Relaxed structures: PdAu17In9

A second Pd atom was put on Au sites at different distances from the first, in Pd-doped Au2In. All runs used one cell of 27 atoms, in which the atoms and the lattice relaxed.

PdAu17In9 (I4mm), relaxed in r2SCAN:
{"group": "I4mm", "cell": {"a": 11.084, "c": 8.445}, "sites": [["Au", "2a", 0, 0, 0.659], ["Au", "8c", 0.1659, 0.1659, 0.1689], ["Au", "8c", 0.1694, 0.1694, 0.5017], ["Au", "8d", 0, 0.3301, 0.9996], ["Au", "8d", 0, 0.3356, 0.6654], ["In", "2a", 0, 0, 0.3266], ["In", "8c", 0.161, 0.161, 0.8345], ["In", "8d", 0, 0.3333, 0.3339], ["Pd", "2a", 0, 0, 0.9981]]}

PdAu17In9 (I4mm), relaxed in PBEsol:
{"group": "I4mm", "cell": {"a": 10.909, "c": 8.443}, "sites": [["Au", "2a", 0, 0, 0.6591], ["Au", "8c", 0.1667, 0.1667, 0.1679], ["Au", "8c", 0.1685, 0.1685, 0.5019], ["Au", "8d", 0, 0.3305, 0.0005], ["Au", "8d", 0, 0.3351, 0.6649], ["In", "2a", 0, 0, 0.3264], ["In", "8c", 0.1617, 0.1617, 0.8347], ["In", "8d", 0, 0.3334, 0.3339], ["Pd", "2a", 0, 0, 0.9995]]}

Pd2Au16In9 (I4mm), close pair, relaxed in r2SCAN:
{"group": "I4mm", "cell": {"a": 11.002, "c": 8.477}, "sites": [["Au", "8c", 0.1679, 0.1679, 0.5009], ["Au", "8c", 0.1681, 0.1681, 0.8325], ["Au", "8d", 0, 0.3321, 0.9994], ["Au", "8d", 0, 0.3322, 0.334], ["In", "2a", 0, 0, 0.6668], ["In", "8c", 0.1561, 0.1561, 0.1666], ["In", "8d", 0, 0.3336, 0.6667], ["Pd", "2a", 0, 0, 0.34], ["Pd", "2a", 0, 0, 0.993]]}

Pd2Au16In9 (I4mm), close pair, relaxed in PBEsol:
{"group": "I4mm", "cell": {"a": 10.835, "c": 8.475}, "sites": [["Au", "8c", 0.168, 0.168, 0.1671], ["Au", "8c", 0.168, 0.168, 0.4997], ["Au", "8d", 0, 0.3321, 0.0012], ["Au", "8d", 0, 0.3322, 0.6653], ["In", "2a", 0, 0, "1/3"], ["In", "8c", 0.1571, 0.1571, 0.8333], ["In", "8d", 0, 0.3335, 0.3333], ["Pd", "2a", 0, 0, 0.0072], ["Pd", "2a", 0, 0, 0.6595]]}

Pd2Au16In9 (Cm), middle pair, relaxed in r2SCAN:
{"group": "Cm", "cell": {"a": 13.884, "b": 11.006, "c": 8.476, "beta": 127.62}, "sites": [["Au", "2a", 0.168, 0.5, 0.66], ["Au", "2a", 0.332, 0, 0.324], ["Au", "2a", 0.4999, 0.5, 0.9972], ["Au", "2a", 0.5, 0.5, 0.3314], ["Au", "4b", 0.0001, 0.328, 0.3371], ["Au", "4b", 0.1644, 0.172, 0.9979], ["Au", "4b", 0.168, 0.1635, 0.6686], ["Au", "4b", 0.332, 0.3364, 0.3326], ["Au", "4b", 0.3356, 0.328, 0.669], ["Au", "4b", 0.5, 0.167, 0.0059], ["In", "2a", 0.1656, 0.5, 0.3264], ["In", "2a", 0.3345, 0, 0.9954], ["In", "2a", 0.5, 0.5, 0.6672], ["In", "4b", 0, 0.3432, 0.6699], ["In", "4b", 0.1728, 0.1607, 0.3411], ["In", "4b", 0.3272, 0.3392, 0.9955], ["Pd", "2a", 0.1614, 0.5, 0.9931], ["Pd", "2a", 0.3386, 0, 0.6702]]}

Pd2Au16In9 (Cm), middle pair, relaxed in PBEsol (doubtful: the cells may differ in a second way, such as a distortion that only some of them made, so their differences needn't come from the stated change):
{"group": "Cm", "cell": {"a": 13.906, "b": 10.632, "c": 8.486, "beta": 127.6}, "sites": [["Au", "2a", 0.0001, 0, 0.6642], ["Au", "2a", 0.1665, 0.5, 0.3249], ["Au", "2a", 0.3335, 0, 0.9919], ["Au", "2a", 0.5, 0.5, 0.9993], ["Au", "4b", 0, 0.3278, 0.003], ["Au", "4b", 0.1657, 0.1706, 0.6666], ["Au", "4b", 0.1677, 0.1637, 0.3344], ["Au", "4b", 0.3323, 0.3363, 0.9991], ["Au", "4b", 0.3343, 0.3294, 0.3353], ["Au", "4b", 0.5, 0.1691, 0.6708], ["In", "2a", 0, 0, 0.3345], ["In", "2a", 0.1646, 0.5, 0.9918], ["In", "2a", 0.3354, 0, 0.6626], ["In", "4b", 0.1729, 0.161, 0.008], ["In", "4b", 0.3272, 0.339, 0.6623], ["In", "4b", 0.5, 0.159, 0.3365], ["Pd", "2a", 0.1616, 0.5, 0.6609], ["Pd", "2a", 0.3384, 0, 0.3376]]}

Pd2Au16In9 (Cm), far pair, relaxed in r2SCAN:
{"group": "Cm", "cell": {"a": 13.816, "b": 11.011, "c": 8.48, "beta": 127.36}, "sites": [["Au", "2a", 0.1703, 0.5, 0.6633], ["Au", "2a", 0.3273, 0, 0.3266], ["Au", "2a", 0.3394, 0, 0.673], ["Au", "2a", 0.4963, 0.5, 0.3367], ["Au", "4b", 0.0005, 0.3308, 0.0043], ["Au", "4b", 0.166, 0.1694, 0.9956], ["Au", "4b", 0.1685, 0.1662, 0.6651], ["Au", "4b", 0.3299, 0.331, 0.3312], ["Au", "4b", 0.3368, 0.3309, 0.6689], ["Au", "4b", 0.4982, 0.1665, 0.3351], ["In", "2a", 0.1667, 0.5, 0.3261], ["In", "2a", 0.3333, 0, 0.0001], ["In", "2a", 0.5, 0.5, 0.674], ["In", "4b", 0.006, 0.3391, 0.6738], ["In", "4b", 0.1607, 0.1609, 0.3262], ["In", "4b", "1/3", 0.3427, 0], ["Pd", "2a", 0.0012, 0, 0.002], ["Pd", "2a", 0.1655, 0.5, 0.998]]}

Pd2Au16In9 (Cm), far pair, relaxed in PBEsol (doubtful: the cells may differ in a second way, such as a distortion that only some of them made, so their differences needn't come from the stated change):
{"group": "Cm", "cell": {"a": 13.533, "b": 11.055, "c": 8.498, "beta": 128.63}, "sites": [["Au", "2a", 0.1714, 0.5, 0.6636], ["Au", "2a", 0.3277, 0, 0.3265], ["Au", "2a", 0.339, 0, 0.6741], ["Au", "2a", 0.4954, 0.5, 0.3364], ["Au", "4b", 0.0008, 0.331, 0.003], ["Au", "4b", 0.166, 0.1687, 0.9971], ["Au", "4b", 0.1675, 0.166, 0.6645], ["Au", "4b", 0.3313, 0.3304, 0.332], ["Au", "4b", 0.3354, 0.3304, 0.6678], ["Au", "4b", 0.499, 0.1657, 0.3353], ["In", "2a", 0.1675, 0.5, 0.3262], ["In", "2a", 0.3334, 0, 0.0001], ["In", "2a", 0.4991, 0.5, 0.6735], ["In", "4b", 0.0056, 0.339, 0.6729], ["In", "4b", 0.1611, 0.161, 0.3272], ["In", "4b", "1/3", 0.3408, 0], ["Pd", "2a", 0.0003, 0, 0.0007], ["Pd", "2a", 0.1663, 0.5, 0.9992]]}

Au2In (I4mm), relaxed in r2SCAN:
{"group": "I4mm", "cell": {"a": 11.167, "c": 8.418}, "sites": [["Au", "2a", 0, 0, 0.3336], ["Au", "2a", 0, 0, 0], ["Au", "8c", 0.1666, 0.1666, 0.8336], ["Au", "8c", 0.1666, 0.1666, 0.4998], ["Au", "8d", 0, 0.3332, 0.3336], ["Au", "8d", 0, 0.3333, 0.9996], ["In", "2a", 0, 0, 0.6668], ["In", "8c", 0.1667, 0.1667, 0.1667], ["In", "8d", 0, 0.3335, 0.6667]]}

Au2In (I4mm), relaxed in PBEsol:
{"group": "I4mm", "cell": {"a": 10.981, "c": 8.416}, "sites": [["Au", "2a", 0, 0, 0.0008], ["Au", "2a", 0, 0, 0.6655], ["Au", "8c", 0.1666, 0.1666, 0.1657], ["Au", "8c", 0.1667, 0.1667, 0.501], ["Au", "8d", 0, 0.3333, 0.001], ["Au", "8d", 0, 0.3334, 0.6657], ["In", "2a", 0, 0, 0.3333], ["In", "8c", 0.1666, 0.1666, 0.8333], ["In", "8d", 0, 0.3333, 0.3333]]}
